Relaxed point defects in Zr2FeNiSb2 (R3m)

Each is one defect in a periodic cell, named by the atoms that it adds and removes. Nearby atoms may have rearranged, and its site needn't be the most stable one. Unless it was free, the lattice is the bulk crystal's, which may come from another functional.

One interstitial Fe atom (Fe9Ni8Sb16Zr16, charge +3, atomic moments summing to 5.5 μB), relaxed in r2SCAN:
49
Lattice="2.1602 -6.2361 6.9974 -6.4807 1.2472 6.9974 -2.1602 -8.7305 -6.9974" pbc="T T T"
Fe -2.143 -8.73 -4.466
Zr -2.147 -6.255 -3.607
Sb -2.172 -8.736 -1.861
Ni -4.295 -9.978 -0.9
Ni -2.161 -6.255 -0.906
Zr -2.148 -11.338 -0.063
Zr -4.41 -7.445 -0.059
Zr -8.631 -7.486 -0.004
Zr -2.16 -3.721 -0.009
Fe -2.176 -8.734 0.841
Sb -4.376 -10.018 1.713
Sb 0.045 -10.007 1.71
Sb -6.488 -6.233 1.748
Sb -2.173 -6.179 1.716
Sb -4.322 -2.487 1.732
Sb -0.015 -2.495 1.722
Sb -2.166 -13.742 1.755
Fe -2.146 -11.184 2.523
Fe -4.289 -7.509 2.524
Fe -0.042 -7.505 2.504
Fe -6.461 -3.749 2.535
Fe -2.162 -3.721 2.529
Zr -4.347 -12.496 3.397
Zr -6.528 -8.751 3.39
Zr 0 -4.969 3.389
Zr -4.328 -4.948 3.398
Zr -2.165 -1.261 3.393
Zr -2.161 -8.729 3.521
Sb -6.473 -11.234 5.147
Sb -2.165 -3.75 5.149
Sb -6.501 -3.725 5.145
Sb -4.334 -0.023 5.144
Sb -2.164 -11.241 5.166
Sb -4.345 -7.481 5.167
Sb 0.017 -7.476 5.16
Ni -4.345 -12.462 6.075
Ni -6.494 -8.724 6.093
Ni -2.157 -8.728 6.12
Ni -4.294 -4.971 6.073
Ni 0.011 -5.025 6.078
Ni -6.477 -1.247 6.081
Zr -6.403 -6.176 6.939
Zr -4.303 -9.984 6.987
Zr -2.154 -6.237 6.998
Zr -4.338 -2.503 6.977
Sb -4.322 -4.989 8.735
Fe -2.165 -6.23 9.531
Fe -4.342 -2.505 9.528
Zr -4.311 -7.487 10.385

One interstitial Ni atom (Fe8Ni9Sb16Zr16, charge +2, atomic moments summing to 2.5 μB), loosely relaxed in r2SCAN:
49
Lattice="2.1602 -6.2361 6.9974 -6.4807 1.2472 6.9974 -2.1602 -8.7305 -6.9974" pbc="T T T"
Fe -2.153 -8.726 -4.474
Zr -2.158 -6.246 -3.599
Sb -2.182 -8.728 -1.837
Ni -4.321 -9.981 -0.944
Ni -2.146 -6.25 -0.896
Zr -2.162 -11.227 -0.019
Zr -4.32 -7.484 -0.014
Zr -0.002 -7.477 -0.001
Zr -2.161 -3.741 -0.005
Sb -2.154 -13.724 1.735
Sb -4.323 -9.981 1.651
Sb 0.004 -9.986 1.739
Sb -6.482 -6.231 1.74
Sb -2.17 -6.221 1.735
Sb -4.322 -2.497 1.749
Sb -0.012 -2.508 1.726
Fe 0.004 -7.478 2.522
Fe -6.479 -3.747 2.54
Fe -2.154 -3.742 2.522
Fe -2.188 -11.2 2.566
Fe -4.32 -7.521 2.566
Zr -4.327 -12.558 3.389
Zr -6.557 -8.698 3.388
Zr -2.094 -8.68 3.39
Zr -4.32 -4.974 3.407
Zr -0.016 -4.996 3.398
Zr -2.165 -1.251 3.377
Ni -4.309 -9.968 4.271
Sb -2.167 -3.742 5.147
Sb -6.512 -11.244 5.188
Sb -2.141 -11.243 5.187
Sb -4.335 -7.453 5.188
Sb 0.006 -7.479 5.16
Sb -6.492 -3.742 5.158
Sb -4.329 -0.019 5.158
Ni -4.318 -12.468 6.088
Ni -6.476 -8.738 6.092
Ni -2.169 -8.736 6.085
Ni -4.318 -4.963 6.101
Ni -0.014 -4.996 6.1
Ni -6.478 -1.249 6.09
Zr -4.318 -9.979 7.045
Zr -2.157 -6.234 6.998
Zr -4.325 -2.496 6.98
Zr -6.477 1.246 6.993
Sb -4.335 -4.997 8.732
Fe -2.155 -6.24 9.523
Fe -4.281 -2.473 9.565
Zr -4.324 -7.483 10.391

One interstitial Ni atom (Fe8Ni9Sb16Zr16, charge +3, atomic moments summing to 3.5 μB), loosely relaxed in r2SCAN:
49
Lattice="2.1602 -6.2361 6.9974 -6.4807 1.2472 6.9974 -2.1602 -8.7305 -6.9974" pbc="T T T"
Fe -2.153 -8.724 -4.471
Zr -2.135 -6.262 -3.589
Sb -2.181 -8.73 -1.834
Ni -4.32 -9.98 -0.945
Ni -2.147 -6.251 -0.898
Zr -2.159 -11.23 -0.044
Zr -4.323 -7.487 -0.034
Zr -0.004 -7.474 -0.006
Zr -2.161 -3.734 -0.006
Sb -2.154 -13.738 1.722
Sb -4.327 -9.984 1.652
Sb 0.013 -9.977 1.731
Sb -6.484 -6.232 1.73
Sb -2.167 -6.216 1.717
Sb -4.324 -2.492 1.748
Sb -0.023 -2.509 1.721
Fe 0.002 -7.471 2.52
Fe -6.483 -3.751 2.548
Fe -2.161 -3.747 2.526
Fe -2.173 -11.204 2.583
Fe -4.318 -7.515 2.58
Zr -4.338 -12.568 3.397
Zr -6.569 -8.701 3.398
Zr -2.083 -8.676 3.401
Zr -0.031 -5.002 3.406
Zr -4.32 -4.946 3.417
Zr -2.167 -1.252 3.378
Ni -4.307 -9.973 4.273
Sb -4.329 -0.022 5.149
Sb -6.509 -11.245 5.193
Sb -2.143 -11.242 5.198
Sb -4.34 -7.451 5.198
Sb 0.01 -7.48 5.157
Sb -6.493 -3.738 5.165
Sb -2.167 -3.74 5.151
Ni -4.316 -12.469 6.088
Ni -6.477 -8.738 6.094
Ni -2.168 -8.733 6.087
Ni -4.318 -4.959 6.1
Ni -0.012 -4.996 6.099
Ni -6.476 -1.248 6.09
Zr -4.317 -9.977 7.048
Zr -2.158 -6.233 6.99
Zr -4.327 -2.495 6.968
Zr -6.471 1.24 6.988
Sb -4.338 -5.003 8.722
Fe -2.154 -6.237 9.518
Fe -4.281 -2.478 9.577
Zr -4.323 -7.483 10.391

One interstitial Ni atom (Fe8Ni9Sb16Zr16, charge +1, atomic moments summing to 1.2 μB), loosely relaxed in r2SCAN:
49
Lattice="2.1602 -6.2361 6.9974 -6.4807 1.2472 6.9974 -2.1602 -8.7305 -6.9974" pbc="T T T"
Fe -2.16 -8.721 -4.477
Zr -2.165 -6.247 -3.602
Sb -2.176 -8.733 -1.838
Ni -4.319 -9.98 -0.94
Ni -2.145 -6.252 -0.899
Zr -2.158 -11.228 -0.017
Zr -4.314 -7.488 -0.009
Zr 0 -7.481 0.001
Zr -2.159 -3.741 -0.003
Sb -2.161 -13.723 1.739
Sb -4.334 -9.987 1.671
Sb 0.003 -9.983 1.74
Sb -6.479 -6.235 1.747
Sb -2.164 -6.222 1.736
Sb -0.016 -2.505 1.731
Sb -4.323 -2.497 1.754
Fe 0.01 -7.477 2.522
Fe -6.48 -3.745 2.542
Fe -2.159 -3.741 2.521
Fe -2.176 -11.202 2.554
Fe -4.312 -7.516 2.56
Zr -4.341 -12.536 3.378
Zr -6.547 -8.721 3.376
Zr -2.096 -8.686 3.399
Zr -4.325 -4.982 3.405
Zr -0.003 -4.987 3.404
Zr -2.166 -1.248 3.38
Ni -4.314 -9.974 4.262
Sb -2.171 -3.743 5.149
Sb -6.501 -11.238 5.17
Sb -2.146 -11.231 5.185
Sb -4.324 -7.466 5.187
Sb 0.008 -7.474 5.171
Sb -6.492 -3.742 5.159
Sb -4.327 -0.013 5.157
Ni -4.316 -12.47 6.09
Ni -6.476 -8.739 6.091
Ni -2.152 -8.73 6.103
Ni -4.322 -4.966 6.099
Ni -0.013 -4.992 6.1
Ni -6.476 -1.248 6.092
Zr -6.478 -13.714 6.993
Zr -4.313 -9.978 7.043
Zr -2.161 -6.234 7.001
Zr -4.325 -2.493 6.99
Sb -4.336 -4.995 8.733
Fe -2.16 -6.246 9.519
Fe -4.317 -2.49 9.528
Zr -4.327 -7.48 10.394

One interstitial Sb atom (Fe8Ni8Sb17Zr16, charge -1), loosely relaxed in r2SCAN:
49
Lattice="2.1602 -6.2361 6.9974 -6.4807 1.2472 6.9974 -2.1602 -8.7305 -6.9974" pbc="T T T"
Fe -2.141 -8.755 -4.474
Zr -2.038 -6.164 -3.618
Sb -3.975 -7.913 -2.603
Sb -1.551 -8.717 -1.651
Ni -4.469 -10.043 -0.971
Ni -2.034 -6.173 -0.883
Zr -2.106 -11.134 -0.108
Zr -8.595 -7.53 0.021
Zr -2.092 -3.79 -0.004
Zr -4.206 -7.504 0.103
Sb -2.122 -13.69 1.525
Sb -4.347 -2.587 1.64
Sb -4.262 -10.038 1.707
Sb 0.087 -10.013 1.666
Sb -2.047 -6.279 1.731
Sb -6.434 -6.314 1.761
Sb 0.069 -2.528 1.759
Fe -2.074 -11.224 2.455
Fe 0.115 -7.519 2.547
Fe -2.096 -3.856 2.492
Fe -6.41 -3.806 2.514
Fe -4.229 -7.534 2.553
Zr -2.279 -1.511 3.212
Zr -2.068 -8.762 3.318
Zr -4.199 -12.524 3.402
Zr -6.368 -8.804 3.395
Zr -4.258 -5.052 3.388
Zr 0.076 -5.027 3.374
Sb -6.395 -11.294 5.141
Sb -2.074 -11.139 5.136
Sb -4.195 -7.556 5.137
Sb 0.053 -7.519 5.147
Sb -2.107 -3.776 5.134
Sb -6.396 -3.764 5.162
Sb -4.48 -0.129 5.171
Ni -2.073 -8.751 6.042
Ni 0.073 -4.993 6.003
Ni -4.246 -12.555 6.092
Ni -6.16 -8.884 6.091
Ni -4.2 -5.012 6.081
Ni -6.488 -1.309 6.112
Zr -2.11 -6.278 6.949
Zr -4.212 -10.103 6.971
Zr -4.295 -2.559 7.006
Zr -6.244 -6.201 7.054
Sb -4.202 -5.004 8.787
Fe -2.112 -6.306 9.436
Fe -4.24 -2.527 9.526
Zr -4.3 -7.556 10.349

One interstitial Sb atom (Fe8Ni8Sb17Zr16, charge -3), loosely relaxed in r2SCAN:
49
Lattice="2.1602 -6.2361 6.9974 -6.4807 1.2472 6.9974 -2.1602 -8.7305 -6.9974" pbc="T T T"
Fe -2.152 -8.728 -4.609
Zr -2.206 -6.245 -3.61
Sb -2.195 -8.759 -2.126
Ni -4.369 -10.005 -0.916
Ni -2.141 -6.231 -0.902
Zr -2.171 -11.356 -0.07
Zr -4.422 -7.427 -0.027
Zr -2.175 -3.732 -0.008
Sb -2.16 -8.758 0.728
Sb -2.17 -13.754 1.712
Sb -6.514 -6.218 1.712
Sb -0.008 -2.487 1.73
Sb -4.452 -10.077 1.822
Sb 0.152 -10.042 1.822
Sb -2.161 -6.082 1.835
Sb -4.331 -2.506 1.766
Fe -2.173 -11.224 2.5
Fe -4.324 -7.473 2.511
Fe -2.157 -3.689 2.536
Fe 0.056 -7.441 2.565
Fe -6.438 -3.764 2.564
Zr -4.285 -12.519 3.44
Zr -6.482 -8.712 3.385
Zr -4.369 -5.001 3.425
Zr 0.038 -4.983 3.424
Zr -2.205 -1.26 3.374
Zr -2.175 -8.703 3.502
Sb -6.453 -11.202 5.129
Sb -2.193 -3.737 5.124
Sb -2.135 -11.232 5.154
Sb -4.364 -7.497 5.178
Sb 0.009 -7.486 5.163
Sb -6.514 -3.729 5.154
Sb -4.339 -0.041 5.165
Ni -4.375 -12.439 6.059
Ni -6.478 -8.75 6.089
Ni -2.154 -8.727 6.146
Ni 0.001 -5.056 6.059
Ni -4.277 -4.951 6.078
Ni -6.478 -1.255 6.088
Zr -4.302 -9.972 6.973
Zr -2.169 -6.25 6.978
Zr -6.365 -6.169 7.016
Zr -4.342 -2.517 6.986
Sb -4.273 -4.973 8.762
Fe -2.146 -6.256 9.548
Fe -4.354 -2.51 9.546
Zr -4.293 -7.45 10.423
Zr -4.327 -4.986 13.94

One interstitial Sb atom (Fe8Ni8Sb17Zr16, charge +2, atomic moments summing to 1.4 μB), loosely relaxed in r2SCAN:
49
Lattice="2.1602 -6.2361 6.9974 -6.4807 1.2472 6.9974 -2.1602 -8.7305 -6.9974" pbc="T T T"
Fe -2.145 -8.717 -4.579
Zr -2.145 -6.27 -3.67
Sb -2.169 -8.747 -2.051
Ni -4.346 -9.994 -0.996
Ni -2.155 -6.215 -0.999
Zr -2.155 -11.283 -0.178
Zr -4.367 -7.476 -0.174
Zr -2.169 -3.676 -0.092
Sb -2.152 -8.738 1.066
Sb -2.163 -13.719 1.659
Sb -4.522 -10.118 1.718
Sb 0.217 -10.107 1.702
Sb -6.463 -6.251 1.664
Sb -2.169 -5.997 1.716
Sb -4.32 -2.49 1.723
Sb -0.013 -2.48 1.672
Fe -2.164 -11.175 2.403
Fe -4.256 -7.528 2.412
Fe -0.057 -7.523 2.412
Fe -6.408 -3.794 2.491
Fe -2.155 -3.661 2.486
Zr -6.499 -8.74 3.337
Zr -2.18 -1.226 3.32
Zr -4.343 -12.529 3.351
Zr -4.334 -4.979 3.374
Zr -0.01 -4.964 3.363
Zr -2.161 -8.727 3.678
Sb -2.144 -11.293 5.063
Sb -6.465 -11.242 5.08
Sb -4.37 -7.468 5.102
Sb 0.054 -7.432 5.098
Sb -6.508 -3.718 5.08
Sb -2.193 -3.73 5.086
Sb -4.339 -0.029 5.093
Ni -4.329 -12.478 6.013
Ni -6.453 -8.761 6.003
Ni -4.314 -4.977 6.033
Ni -0.002 -4.997 6.026
Ni -6.478 -1.24 6.021
Ni -2.149 -8.71 6.15
Zr -6.444 -6.198 6.83
Zr -4.246 -10.01 6.891
Zr -2.165 -6.233 6.944
Zr -4.375 -2.523 6.907
Sb -4.349 -4.999 8.676
Fe -2.176 -6.218 9.46
Fe -4.397 -2.538 9.485
Zr -4.299 -7.467 10.348
Zr -4.308 -4.981 13.908

One interstitial Sb atom (Fe8Ni8Sb17Zr16, charge -2, atomic moments summing to 1.3 μB), loosely relaxed in r2SCAN:
49
Lattice="2.1602 -6.2361 6.9974 -6.4807 1.2472 6.9974 -2.1602 -8.7305 -6.9974" pbc="T T T"
Fe -2.161 -8.717 -4.605
Zr -2.172 -6.217 -3.626
Sb -2.215 -8.705 -2.118
Ni -4.369 -10.009 -0.925
Ni -2.153 -6.206 -0.919
Zr -2.187 -11.429 -0.198
Zr -4.363 -7.447 -0.017
Zr -2.166 -3.735 -0.009
Sb -2.145 -8.93 0.741
Sb -2.168 -13.733 1.73
Sb -6.498 -6.229 1.711
Sb -0.015 -2.482 1.727
Sb -4.502 -10.056 1.837
Sb 0.216 -10.013 1.836
Sb -2.164 -6.112 1.816
Sb -4.325 -2.504 1.755
Fe -2.165 -11.163 2.48
Fe -2.161 -3.705 2.517
Fe -4.328 -7.463 2.551
Fe 0.046 -7.419 2.582
Fe -6.412 -3.769 2.572
Zr -4.304 -12.512 3.426
Zr -6.515 -8.705 3.411
Zr -4.359 -5.003 3.42
Zr 0.02 -4.979 3.426
Zr -2.201 -1.252 3.369
Zr -2.174 -8.663 3.507
Sb -6.431 -11.205 5.126
Sb -2.145 -11.227 5.132
Sb -2.234 -3.755 5.108
Sb -4.372 -7.484 5.193
Sb 0.019 -7.498 5.172
Sb -6.491 -3.726 5.16
Sb -4.323 -0.019 5.171
Ni -4.341 -12.458 6.062
Ni -6.47 -8.731 6.099
Ni -2.153 -8.729 6.137
Ni -0.003 -5.095 6.066
Ni -4.301 -4.975 6.089
Ni -6.471 -1.248 6.094
Zr -4.295 -9.979 6.976
Zr -6.432 -6.16 7.044
Zr -2.17 -6.244 6.991
Zr -4.348 -2.514 6.995
Sb -4.294 -4.978 8.76
Fe -2.149 -6.243 9.537
Fe -4.379 -2.517 9.549
Zr -4.263 -7.442 10.442
Zr -4.318 -4.981 13.94

Zr in place of one Fe atom (Fe7Ni8Sb16Zr17, charge +2, atomic moments summing to 1.5 μB), loosely relaxed in r2SCAN:
48
Lattice="2.1602 -6.2361 6.9974 -6.4807 1.2472 6.9974 -2.1602 -8.7305 -6.9974" pbc="T T T"
Zr -2.161 -8.908 -4.102
Zr -2.169 -6.086 -3.59
Sb -2.15 -8.663 -1.436
Ni -4.332 -9.994 -0.913
Ni -2.158 -6.157 -0.858
Zr -2.116 -11.269 -0.003
Zr -2.191 -3.755 -0.027
Zr -4.359 -7.45 0.052
Sb 0.004 -2.653 1.635
Sb -2.205 -13.718 1.721
Sb -4.249 -10.037 1.684
Sb 0.012 -9.948 1.714
Sb -6.48 -6.206 1.731
Sb -4.391 -2.542 1.679
Sb -2.151 -6.231 1.755
Fe -2.127 -11.224 2.526
Fe -4.27 -7.523 2.536
Fe 0.02 -7.476 2.536
Fe -2.207 -3.768 2.521
Fe -6.496 -3.735 2.522
Zr -6.212 -8.789 3.343
Zr -2.41 -1.318 3.338
Zr -4.333 -12.483 3.409
Zr -2.149 -8.74 3.393
Zr -4.309 -4.982 3.385
Zr 0.006 -5.026 3.394
Sb -6.492 -11.228 5.136
Sb -2.139 -3.751 5.136
Sb -2.191 -11.228 5.162
Sb -4.289 -7.457 5.173
Sb -0.013 -7.507 5.151
Sb -6.47 -3.743 5.158
Sb -4.342 0 5.177
Ni -4.347 -12.479 6.084
Ni -6.423 -8.733 6.091
Ni -2.168 -8.736 6.074
Ni -4.286 -4.984 6.086
Ni 0.016 -5.008 6.072
Ni -6.475 -1.265 6.057
Zr -4.346 -9.981 6.962
Zr -6.417 -6.181 7.043
Zr -2.156 -6.246 6.984
Zr -4.272 -2.521 6.957
Sb -4.298 -4.993 8.749
Fe -2.2 -6.281 9.531
Fe -4.252 -2.521 9.508
Zr -4.335 -7.502 10.396
Zr -4.329 -5.001 13.928

Zr in place of one Fe atom (Fe7Ni8Sb16Zr17, charge +4, atomic moments summing to 1.7 μB), loosely relaxed in r2SCAN:
48
Lattice="2.1602 -6.2361 6.9974 -6.4807 1.2472 6.9974 -2.1602 -8.7305 -6.9974" pbc="T T T"
Zr -2.292 -9.297 -4.151
Zr -2.185 -6.188 -3.562
Sb -2.074 -8.614 -1.527
Ni -4.264 -9.927 -0.92
Ni -2.153 -6.152 -0.859
Zr -2.223 -3.725 -0.069
Zr -2.111 -11.245 0.015
Zr -4.334 -7.421 0.043
Sb 0.107 -2.883 1.454
Sb -4.414 -2.532 1.647
Sb -4.245 -9.991 1.688
Sb 0.005 -9.976 1.747
Sb -2.198 -13.743 1.763
Sb -6.513 -6.249 1.752
Sb -2.141 -6.198 1.754
Fe -2.134 -11.24 2.542
Fe 0.01 -7.456 2.547
Fe -6.503 -3.784 2.527
Fe -2.103 -3.619 2.493
Fe -4.278 -7.478 2.554
Zr -4.313 -12.488 3.411
Zr -6.198 -8.707 3.436
Zr -2.143 -8.722 3.397
Zr -4.309 -4.963 3.372
Zr 0.026 -5.038 3.444
Zr -2.626 -1.278 3.47
Sb -0.015 -7.508 5.147
Sb -6.472 -3.75 5.138
Sb -2.09 -3.747 5.123
Sb -6.486 -11.212 5.16
Sb -2.2 -11.222 5.158
Sb -4.264 -7.435 5.2
Sb -4.415 0.066 5.227
Ni -6.481 -1.272 5.991
Ni -4.361 -12.474 6.112
Ni -6.411 -8.719 6.128
Ni -2.175 -8.726 6.066
Ni -4.268 -4.97 6.065
Ni 0.025 -4.999 6.094
Zr -4.178 -2.531 6.846
Zr 2.117 -6.244 6.939
Zr -4.353 -9.997 6.978
Zr -2.147 -6.226 6.992
Zr -6.407 -6.18 7.054
Sb -4.296 -4.976 8.734
Fe -4.25 -2.488 9.51
Fe -2.249 -6.252 9.552
Zr -4.347 -7.5 10.377

Zr in place of one Fe atom (Fe7Ni8Sb16Zr17, charge -2), loosely relaxed in r2SCAN:
48
Lattice="2.1602 -6.2361 6.9974 -6.4807 1.2472 6.9974 -2.1602 -8.7305 -6.9974" pbc="T T T"
Zr -2.168 -8.652 -4.306
Zr -2.211 -6.131 -3.706
Sb -2.142 -8.754 -1.616
Ni -4.35 -10.011 -0.869
Ni -2.143 -6.204 -0.905
Zr -2.139 -11.238 0.011
Zr -4.306 -7.481 0.008
Zr -2.145 -3.744 -0.024
Sb -2.253 -13.703 1.709
Sb -4.308 -9.998 1.721
Sb 0.028 -9.93 1.727
Sb -6.409 -6.231 1.704
Sb -2.147 -6.23 1.727
Sb -4.334 -2.5 1.705
Sb 0.01 -2.507 1.711
Fe -2.151 -11.148 2.528
Fe -4.243 -7.494 2.519
Fe 0.012 -7.456 2.507
Fe -2.177 -3.773 2.489
Fe -6.448 -3.704 2.502
Zr -4.343 -12.461 3.388
Zr -2.158 -8.718 3.378
Zr -4.305 -4.977 3.366
Zr -0.008 -4.985 3.375
Zr -2.307 -1.296 3.393
Zr -6.314 -8.808 3.469
Sb -2.16 -11.221 5.141
Sb -0.019 -7.483 5.127
Sb -6.487 -3.757 5.126
Sb -2.172 -3.735 5.138
Sb -6.485 -11.233 5.151
Sb -4.3 -7.475 5.161
Sb -4.323 0.005 5.152
Ni -4.285 -12.461 6.043
Ni -0.04 -4.979 6.039
Ni -6.476 -1.274 6.049
Ni -2.146 -8.727 6.075
Ni -4.315 -4.986 6.069
Ni -6.401 -8.764 6.151
Zr -4.294 -9.987 6.988
Zr -6.451 -6.221 7.002
Zr -2.175 -6.232 6.979
Zr -4.33 -2.509 6.986
Sb -4.326 -4.987 8.732
Fe -2.23 -6.247 9.511
Fe -4.292 -2.537 9.508
Zr -4.319 -7.481 10.39
Zr -4.327 -4.983 13.835

Zr in place of one Fe atom (Fe7Ni8Sb16Zr17, charge -4), loosely relaxed in r2SCAN:
48
Lattice="2.1602 -6.2361 6.9974 -6.4807 1.2472 6.9974 -2.1602 -8.7305 -6.9974" pbc="T T T"
Zr -2.142 -8.723 -4.476
Zr -2.162 -6.082 -3.548
Sb -2.158 -8.734 -1.783
Ni -4.357 -10.001 -0.864
Ni -2.145 -6.184 -0.866
Zr -2.155 -11.208 -0.001
Zr -4.29 -7.483 -0.009
Zr -0.008 -7.488 -0.01
Zr -2.149 -3.73 -0.002
Sb -2.217 -13.679 1.722
Sb -4.324 -9.985 1.727
Sb 0.016 -9.957 1.733
Sb -6.409 -6.204 1.719
Sb -2.149 -6.231 1.74
Sb 0.002 -2.562 1.73
Sb -4.323 -2.486 1.724
Fe -2.18 -11.144 2.518
Fe -4.231 -7.489 2.525
Fe 0.008 -7.474 2.501
Fe -2.195 -3.791 2.52
Fe -6.435 -3.679 2.52
Zr -4.344 -12.462 3.386
Zr -2.165 -8.727 3.372
Zr -4.303 -4.976 3.383
Zr 0.001 -5.012 3.39
Zr -2.289 -1.309 3.447
Zr -6.34 -8.804 3.466
Sb -6.482 -11.224 5.149
Sb -2.164 -11.205 5.147
Sb -0.025 -7.495 5.121
Sb -6.466 -3.754 5.149
Sb -4.318 0.001 5.142
Sb -4.299 -7.472 5.16
Sb -2.176 -3.739 5.155
Ni -4.267 -12.441 6.037
Ni -0.052 -4.967 6.033
Ni -6.481 -1.304 6.037
Ni -6.419 -8.749 6.14
Ni -2.149 -8.719 6.085
Ni -4.318 -4.996 6.079
Zr -4.293 -9.976 6.997
Zr -2.154 -6.224 6.993
Zr -4.34 -2.506 6.999
Sb -4.334 -5.005 8.723
Fe -2.225 -6.231 9.502
Fe -4.285 -2.566 9.515
Zr -4.317 -7.481 10.386
Zr -4.324 -5.001 13.757

Zr in place of one Fe atom (Fe7Ni8Sb16Zr17, charge +3, atomic moments summing to 2.7 μB), loosely relaxed in r2SCAN:
48
Lattice="2.1602 -6.2361 6.9974 -6.4807 1.2472 6.9974 -2.1602 -8.7305 -6.9974" pbc="T T T"
Zr -2.161 -9.179 -4.271
Zr -2.17 -6.189 -3.583
Sb -2.146 -8.668 -1.574
Ni -4.323 -9.957 -0.88
Ni -2.162 -6.194 -0.879
Zr -2.245 -3.772 -0.091
Zr -2.124 -11.229 0.015
Zr -4.338 -7.447 0.043
Sb 0.01 -2.887 1.482
Sb -2.179 -13.714 1.745
Sb -4.269 -9.995 1.703
Sb 0.006 -9.973 1.748
Sb -6.483 -6.22 1.727
Sb -4.374 -2.513 1.692
Sb -2.153 -6.235 1.751
Fe -2.14 -11.237 2.542
Fe 0.013 -7.467 2.544
Fe -6.491 -3.758 2.521
Fe -2.166 -3.705 2.522
Fe -4.264 -7.492 2.575
Zr -4.323 -12.481 3.412
Zr -2.145 -8.738 3.401
Zr -4.333 -4.999 3.394
Zr -2.438 -1.192 3.445
Zr -6.192 -8.657 3.459
Zr 0.014 -5.053 3.451
Sb -2.202 -11.239 5.146
Sb -6.478 -3.757 5.137
Sb -2.125 -3.735 5.145
Sb -6.49 -11.19 5.152
Sb -0.016 -7.517 5.153
Sb -4.245 -7.433 5.223
Sb -4.382 0.035 5.206
Ni -6.489 -1.283 5.993
Ni -4.343 -12.467 6.086
Ni -6.416 -8.708 6.136
Ni -2.165 -8.727 6.082
Ni -4.279 -4.976 6.092
Ni 0.01 -4.983 6.088
Zr -4.231 -2.526 6.894
Zr -4.332 -9.979 6.982
Zr -6.436 -6.199 7.036
Zr -2.133 -6.223 7.01
Sb -4.303 -4.984 8.746
Fe -4.291 -2.465 9.512
Fe -2.198 -6.247 9.571
Zr -4.335 -7.498 10.384
Zr -4.351 -4.977 13.891

Zr in place of one Fe atom (Fe7Ni8Sb16Zr17, charge +5, atomic moments summing to 3 μB), loosely relaxed in r2SCAN:
48
Lattice="2.1602 -6.2361 6.9974 -6.4807 1.2472 6.9974 -2.1602 -8.7305 -6.9974" pbc="T T T"
Zr -2.24 -9.228 -4.197
Zr -2.176 -6.197 -3.562
Sb -2.099 -8.643 -1.538
Ni -4.295 -9.945 -0.893
Ni -2.15 -6.166 -0.868
Zr -2.21 -3.761 -0.116
Zr -2.122 -11.238 0.004
Zr -4.342 -7.444 0.042
Sb 0.08 -2.862 1.452
Sb -2.189 -13.717 1.726
Sb -4.265 -10 1.701
Sb -0.003 -9.976 1.738
Sb -6.525 -6.248 1.727
Sb -2.149 -6.205 1.736
Sb -4.383 -2.523 1.676
Fe 0.012 -7.449 2.548
Fe -6.494 -3.784 2.545
Fe -2.104 -3.633 2.528
Fe -2.139 -11.239 2.554
Fe -4.276 -7.476 2.569
Zr -4.323 -12.481 3.417
Zr -6.187 -8.687 3.44
Zr -2.137 -8.724 3.401
Zr 0.04 -5.055 3.437
Zr -4.341 -4.993 3.379
Zr -2.544 -1.175 3.471
Sb -0.017 -7.512 5.148
Sb -6.465 -3.759 5.141
Sb -2.105 -3.75 5.14
Sb -6.488 -11.21 5.166
Sb -2.207 -11.233 5.163
Sb -4.247 -7.445 5.214
Sb -4.43 0.054 5.233
Ni -6.489 -1.288 5.976
Ni -4.357 -12.478 6.105
Ni -6.405 -8.725 6.127
Ni -2.157 -8.734 6.075
Ni -4.268 -4.976 6.067
Ni 0.017 -5 6.081
Zr 2.101 -6.243 6.915
Zr -4.204 -2.533 6.865
Zr -4.338 -9.992 6.986
Zr -6.41 -6.191 7.043
Zr -2.144 -6.234 7
Sb -4.292 -4.966 8.722
Fe -4.276 -2.478 9.528
Fe -2.231 -6.239 9.579
Zr -4.353 -7.498 10.368

Zr in place of one Fe atom (Fe7Ni8Sb16Zr17, charge -1, atomic moments summing to 0.7 μB), loosely relaxed in r2SCAN:
48
Lattice="2.1602 -6.2361 6.9974 -6.4807 1.2472 6.9974 -2.1602 -8.7305 -6.9974" pbc="T T T"
Zr -2.147 -8.71 -4.26
Zr -2.203 -6.112 -3.693
Sb -2.152 -8.746 -1.541
Ni -4.349 -10.012 -0.871
Ni -2.153 -6.194 -0.892
Zr -2.129 -11.254 0.014
Zr -4.326 -7.471 0.016
Zr -2.159 -3.743 -0.023
Sb -2.241 -13.715 1.702
Sb -4.295 -10.005 1.714
Sb 0.025 -9.924 1.716
Sb -6.411 -6.194 1.7
Sb -2.151 -6.228 1.735
Sb -0.004 -2.552 1.696
Sb -4.342 -2.501 1.699
Fe -2.144 -11.165 2.514
Fe -4.253 -7.495 2.516
Fe 0.015 -7.459 2.509
Fe -2.187 -3.77 2.503
Fe -6.458 -3.691 2.494
Zr -4.333 -12.464 3.389
Zr -6.336 -8.79 3.381
Zr -2.154 -8.723 3.377
Zr -4.312 -4.975 3.374
Zr -0.004 -4.994 3.374
Zr -2.299 -1.311 3.39
Sb -6.487 -11.228 5.14
Sb -2.162 -11.221 5.14
Sb -4.306 -7.471 5.149
Sb -0.014 -7.486 5.131
Sb -6.492 -3.751 5.125
Sb -2.163 -3.744 5.147
Sb -4.324 0.002 5.15
Ni -4.301 -12.46 6.046
Ni -0.019 -4.992 6.047
Ni -6.412 -8.746 6.122
Ni -2.151 -8.726 6.069
Ni -4.311 -4.984 6.07
Ni -6.477 -1.265 6.053
Zr -4.308 -9.973 6.97
Zr -6.444 -6.198 7.011
Zr -2.173 -6.237 6.974
Zr -4.321 -2.507 6.981
Sb -4.315 -4.986 8.735
Fe -2.211 -6.246 9.51
Fe -4.285 -2.533 9.503
Zr -4.317 -7.477 10.385
Zr -4.317 -4.985 13.874
